Relaxed surfaces of Cu2ZnGeSe2S2 (Pmn21)

Miller indices refer to the conventional cell with roughly a = 7.7 Å, b = 6.7 Å, c = 6.4 Å. A slab's termination, or an adsorbate's site, needn't be the most stable one. Unless it was free, the lattice is the bulk crystal's, which may come from another functional.

A (010) slab (8 Cu, 4 Ge, 8 S, 8 Se and 4 Zn atoms), relaxed in r2SCAN:
32
Lattice="6.3083 0 0 0 7.6719 0 0 0 25.2832" pbc="T T F"
Se 5.574 1.899 6.988
Se 5.574 5.773 6.988
Cu 3.357 1.913 7.735
Cu 3.357 5.759 7.735
S 2.306 0 8.095
Ge 0.008 0 8.193
S 2.383 3.836 8.313
Zn 6.295 3.836 8.315
Zn 3.23 0 10.266
S 5.577 0 10.338
Ge 3.197 3.836 10.429
S 5.466 3.836 10.499
Cu 6.278 1.905 11.368
Cu 6.278 5.767 11.368
Se 2.369 1.922 11.579
Se 2.369 5.75 11.579
Se 5.524 1.914 13.705
Se 5.524 5.758 13.705
Cu 3.123 1.931 13.915
Cu 3.123 5.741 13.915
S 2.312 0 14.784
Ge 0.043 0 14.854
S 2.423 3.836 14.945
Zn 0.075 3.836 15.017
Zn 3.141 0 16.969
S 5.537 0 16.97
Ge 3.162 3.836 17.09
S 5.461 3.836 17.188
Cu 0.203 1.923 17.548
Cu 0.203 5.749 17.548
Se 2.419 1.937 18.295
Se 2.419 5.735 18.295

A (120) slab (16 Cu, 8 Ge, 16 S, 16 Se and 8 Zn atoms), relaxed in r2SCAN:
64
Lattice="6.3083 0 0 0 16.7208 0 0 0 27.4018" pbc="T T F"
Se 5.55 16.166 7.053
S 2.435 1.842 7.389
Cu 3.318 16.543 7.728
Zn 0.298 1.367 7.99
Se 5.56 12.654 8.532
S 2.308 14.856 8.752
Ge 0.009 14.855 8.882
Cu 3.346 12.964 9.23
Ge 3.159 2.727 9.331
S 5.462 2.768 9.358
Se 2.472 4.948 9.494
Cu 0.282 4.521 10.09
Se 5.547 9.164 10.064
Zn 6.29 11.445 10.543
S 2.374 11.45 10.55
Zn 3.236 15.77 10.735
Cu 3.329 9.44 10.77
S 5.59 15.807 10.811
Cu 6.302 1.286 10.88
Se 2.386 1.335 11.136
Cu 2.989 5.657 11.725
Se 5.439 5.761 11.704
S 2.281 7.838 11.861
Ge 0.008 7.97 11.953
Ge 3.19 12.323 12.48
S 5.46 12.36 12.522
Cu 6.271 14.479 12.532
Se 2.368 14.543 12.715
Se 5.522 2.158 13.09
Cu 3.122 2.24 13.285
S 2.387 4.385 13.497
Zn 0.039 4.462 13.586
Zn 3.193 8.739 13.816
S 5.541 8.816 13.905
Cu 6.276 10.96 14.117
Se 2.368 11.043 14.312
Se 5.522 15.378 14.687
S 2.306 0.841 14.88
Ge 0.036 0.878 14.921
Cu 3.117 15.443 14.87
Ge 3.162 5.23 15.449
S 5.435 5.362 15.541
Se 2.285 7.44 15.698
Cu 6.143 7.544 15.677
Se 5.54 11.865 16.265
Cu 3.148 11.914 16.521
Cu 0.175 3.76 16.632
S 2.436 14.115 16.59
Zn 0.082 14.151 16.667
Zn 3.135 1.756 16.858
S 5.528 1.751 16.852
Se 2.393 4.036 17.338
Cu 3.436 8.68 17.312
Se 5.626 8.253 17.908
S 2.308 10.433 18.044
Ge 0.005 10.474 18.071
Cu 0.192 0.237 18.172
Ge 3.164 15.066 18.52
S 5.462 15.066 18.65
Se 2.406 0.547 18.869
Zn 3.452 11.834 19.412
Cu 0.164 13.378 19.674
S 5.589 11.359 20.013
Se 2.395 13.756 20.349

A (110) slab (12 Cu, 6 Ge, 12 S, 12 Se and 6 Zn atoms), relaxed in r2SCAN:
48
Lattice="6.3083 0 0 0 10.1493 0 0 0 28.2724" pbc="T T F"
S 2.449 0.086 7.041
Se 5.541 7.87 7.435
Zn 0.299 9.984 7.711
Cu 3.304 8.404 7.996
Se 2.481 3.687 8.107
Ge 3.165 1.52 8.626
S 5.468 1.561 8.64
Cu 0.297 3.445 8.818
S 2.304 7.143 9.512
Ge 0.028 7.245 9.585
Cu 2.989 5.011 10.035
Se 5.442 5.086 10.007
Cu 6.303 0.655 10.564
Se 2.387 0.771 10.773
Zn 3.227 8.616 11.088
S 5.58 8.694 11.148
S 2.393 4.377 12.127
Zn 0.047 4.433 12.203
Se 5.524 2.118 12.427
Cu 3.126 2.264 12.556
Cu 6.269 7.901 13.169
Se 2.366 7.995 13.319
Ge 3.186 5.792 13.7
S 5.457 5.87 13.79
S 2.303 1.38 14.482
Ge 0.032 1.458 14.572
Se 5.52 9.404 14.953
Cu 3.115 9.498 15.103
Cu 6.28 4.986 15.716
Se 2.37 5.131 15.845
Zn 3.201 2.817 16.069
S 5.547 2.873 16.146
S 2.426 8.705 17.124
Zn 0.073 8.783 17.185
Se 5.542 6.479 17.5
Cu 3.149 6.595 17.708
Cu 6.143 2.238 18.237
Se 2.288 2.164 18.266
Ge 3.183 0.005 18.688
S 5.458 0.106 18.761
Cu 3.451 3.805 19.454
Ge 0.011 5.73 19.647
S 2.314 5.689 19.632
Se 5.635 3.562 20.165
Cu 0.149 8.995 20.276
Zn 3.453 7.415 20.562
Se 2.386 9.529 20.838
S 5.603 7.164 21.231
